Relaxed surfaces of AgC4N3 (Ima2)

Miller indices refer to the conventional cell with roughly a = 8.0 Å, b = 11.1 Å, c = 6.2 Å. A slab's termination, or an adsorbate's site, needn't be the most stable one. Unless it was free, the lattice is the bulk crystal's, which may come from another functional.

A (010) slab (6 Ag, 24 C and 18 N atoms), relaxed in r2SCAN+rVV10:
48
Lattice="6.3773 0 0 0 7.862 0 0 0 27.4319" pbc="T T F"
N 5.135 0.234 7.284
N 5.135 3.697 7.284
C 4.589 4.693 7.521
C 4.589 7.1 7.521
Ag 6.34 1.965 7.848
C 3.942 5.896 7.8
C 2.689 5.896 8.414
N 1.84 1.965 8.782
N 1.65 5.896 8.929
C 2.816 1.965 9.407
C 3.986 1.965 10.169
Ag 0.03 5.896 10.309
C 4.559 0.746 10.534
C 4.559 3.185 10.534
N 4.997 4.221 10.828
N 4.997 7.572 10.828
N 1.821 4.219 11.908
N 1.821 7.574 11.908
C 1.372 0.748 12.187
C 1.372 3.183 12.187
Ag 3.234 5.896 12.381
C 0.78 1.965 12.522
C 5.937 1.965 13.202
N 4.91 1.965 13.739
N 4.91 5.896 13.693
C 5.937 5.896 14.23
C 0.78 5.896 14.91
Ag 3.234 1.965 15.051
C 1.372 4.679 15.244
C 1.372 7.114 15.244
N 1.821 0.288 15.524
N 1.821 3.643 15.524
N 4.997 0.29 16.604
N 4.997 3.641 16.604
C 4.559 4.677 16.898
C 4.559 7.116 16.898
Ag 0.03 1.965 17.123
C 3.986 5.896 17.263
C 2.816 5.896 18.025
N 1.65 1.965 18.503
N 1.84 5.896 18.65
C 2.689 1.965 19.018
C 3.942 1.965 19.632
Ag 6.34 5.896 19.584
C 4.589 0.762 19.911
C 4.589 3.169 19.911
N 5.135 4.165 20.148
N 5.135 7.628 20.148

A (010) slab (10 Ag, 40 C and 30 N atoms), relaxed in r2SCAN+rVV10 with the first 32 atoms held:
80
Lattice="6.3773 0 0 0 7.862 0 0 0 36.8852" pbc="T T F"
N 4.92 1.965 13.763
C 5.943 5.896 14.215
C 0.784 5.896 14.896
Ag 3.224 1.965 15.029
C 1.381 4.681 15.228
C 1.381 7.112 15.228
N 1.844 0.28 15.505
N 1.844 3.651 15.505
N 5.033 0.28 16.653
N 5.033 3.651 16.653
C 4.57 4.681 16.931
C 4.57 7.112 16.931
Ag 0.036 1.965 17.13
C 3.973 5.896 17.262
C 2.755 5.896 17.943
N 1.732 1.965 18.396
N 1.732 5.896 18.489
C 2.755 1.965 18.942
C 3.973 1.965 19.623
Ag 0.036 5.896 19.756
C 4.57 0.75 19.955
C 4.57 3.181 19.955
N 5.033 4.211 20.232
N 5.033 7.582 20.232
N 1.844 4.211 21.38
N 1.844 7.582 21.38
C 1.381 0.75 21.657
C 1.381 3.181 21.657
Ag 3.224 5.896 21.856
C 0.784 1.965 21.989
C 5.943 1.965 22.67
N 4.92 5.896 23.122
N 5.137 0.234 7.278
N 5.137 3.697 7.278
C 4.59 4.692 7.514
C 4.59 7.101 7.514
Ag 6.342 1.965 7.84
C 3.942 5.896 7.792
C 2.688 5.896 8.403
N 1.845 1.965 8.771
N 1.648 5.896 8.916
C 2.818 1.965 9.4
C 3.987 1.965 10.164
Ag 0.03 5.896 10.299
C 4.56 0.746 10.528
C 4.56 3.185 10.528
N 4.999 4.221 10.822
N 4.999 7.572 10.822
N 1.818 4.218 11.899
N 1.818 7.575 11.899
C 1.368 0.748 12.181
C 1.368 3.183 12.181
Ag 3.23 5.896 12.378
C 0.777 1.965 12.52
C 5.941 1.965 13.213
N 4.916 5.896 13.678
N 4.916 1.965 23.207
C 5.941 5.896 23.673
C 0.777 5.896 24.365
Ag 3.23 1.965 24.507
C 1.368 4.679 24.704
C 1.368 7.114 24.704
N 1.818 0.287 24.986
N 1.818 3.644 24.986
N 4.999 0.29 26.063
N 4.999 3.641 26.063
C 4.56 4.677 26.357
C 4.56 7.116 26.357
Ag 0.03 1.965 26.586
C 3.987 5.896 26.722
C 2.818 5.896 27.485
N 1.648 1.965 27.97
N 1.845 5.896 28.114
C 2.688 1.965 28.482
Ag 6.342 5.896 29.045
C 3.942 1.965 29.094
C 4.59 0.761 29.371
C 4.59 3.17 29.371
N 5.137 4.165 29.607
N 5.137 7.628 29.607
